Relaxed crystal structures

CsBaIrH6 (F-43m), relaxed in r2SCAN:
{"group": "F-43m", "cell": {"a": 8.378}, "sites": [["Cs", "4a", 0, 0, 0], ["Ba", "4b", 0.5, 0.5, 0.5], ["Ir", "4c", 0.25, 0.25, 0.25], ["H", "24g", 0.0495, 0.25, 0.25]]}

CsSrIrH6 (F-43m), relaxed in r2SCAN:
{"group": "F-43m", "cell": {"a": 8.186}, "sites": [["Cs", "4a", 0, 0, 0], ["Sr", "4b", 0.5, 0.5, 0.5], ["Ir", "4c", 0.25, 0.25, 0.25], ["H", "24g", 0.045, 0.25, 0.25]]}

RbCaIrH6 (F-43m), relaxed in r2SCAN:
{"group": "F-43m", "cell": {"a": 7.733}, "sites": [["Rb", "4a", 0, 0, 0], ["Ca", "4b", 0.5, 0.5, 0.5], ["Ir", "4c", 0.25, 0.25, 0.25], ["H", "24g", 0.0334, 0.25, 0.25]]}

FrBaRhH6 (F-43m), relaxed in r2SCAN:
{"group": "F-43m", "cell": {"a": 8.472}, "sites": [["Fr", "4a", 0, 0, 0], ["Ba", "4b", 0.5, 0.5, 0.5], ["Rh", "4c", 0.25, 0.25, 0.25], ["H", "24g", 0.0531, 0.25, 0.25]]}

LiBaIrH6 (F-43m), relaxed in r2SCAN:
{"group": "F-43m", "cell": {"a": 7.688}, "sites": [["Li", "4a", 0, 0, 0], ["Ba", "4b", 0.5, 0.5, 0.5], ["Ir", "4c", 0.25, 0.25, 0.25], ["H", "24g", 0.0325, 0.25, 0.25]]}

LiSrIrH6 (F-43m), relaxed in LDA:
{"group": "F-43m", "cell": {"a": 7.152}, "sites": [["Li", "4a", 0, 0, 0], ["Sr", "4b", 0.5, 0.5, 0.5], ["Ir", "4c", 0.25, 0.25, 0.25], ["H", "24g", 0.0166, 0.25, 0.25]]}

LiSrIrH6 (F-43m), relaxed in r2SCAN:
{"group": "F-43m", "cell": {"a": 7.313}, "sites": [["Li", "4a", 0, 0, 0], ["Sr", "4b", 0.5, 0.5, 0.5], ["Ir", "4c", 0.25, 0.25, 0.25], ["H", "24g", 0.0219, 0.25, 0.25]]}

NaMgRhH6 (F-43m), relaxed in LDA:
{"group": "F-43m", "cell": {"a": 6.682}, "sites": [["Na", "4a", 0, 0, 0], ["Mg", "4b", 0.5, 0.5, 0.5], ["Rh", "4c", 0.25, 0.25, 0.25], ["H", "24g", 0.0044, 0.25, 0.25]]}

NaMgRhH6 (F-43m), relaxed in r2SCAN:
{"group": "F-43m", "cell": {"a": 6.797}, "sites": [["Na", "4a", 0, 0, 0], ["Mg", "4b", 0.5, 0.5, 0.5], ["Rh", "4c", 0.25, 0.25, 0.25], ["H", "24g", 0.0086, 0.25, 0.25]]}

KCaRhH6 (F-43m), relaxed in LDA:
{"group": "F-43m", "cell": {"a": 7.341}, "sites": [["K", "4a", 0, 0, 0], ["Ca", "4b", 0.5, 0.5, 0.5], ["Rh", "4c", 0.25, 0.25, 0.25], ["H", "24g", 0.0246, 0.25, 0.25]]}
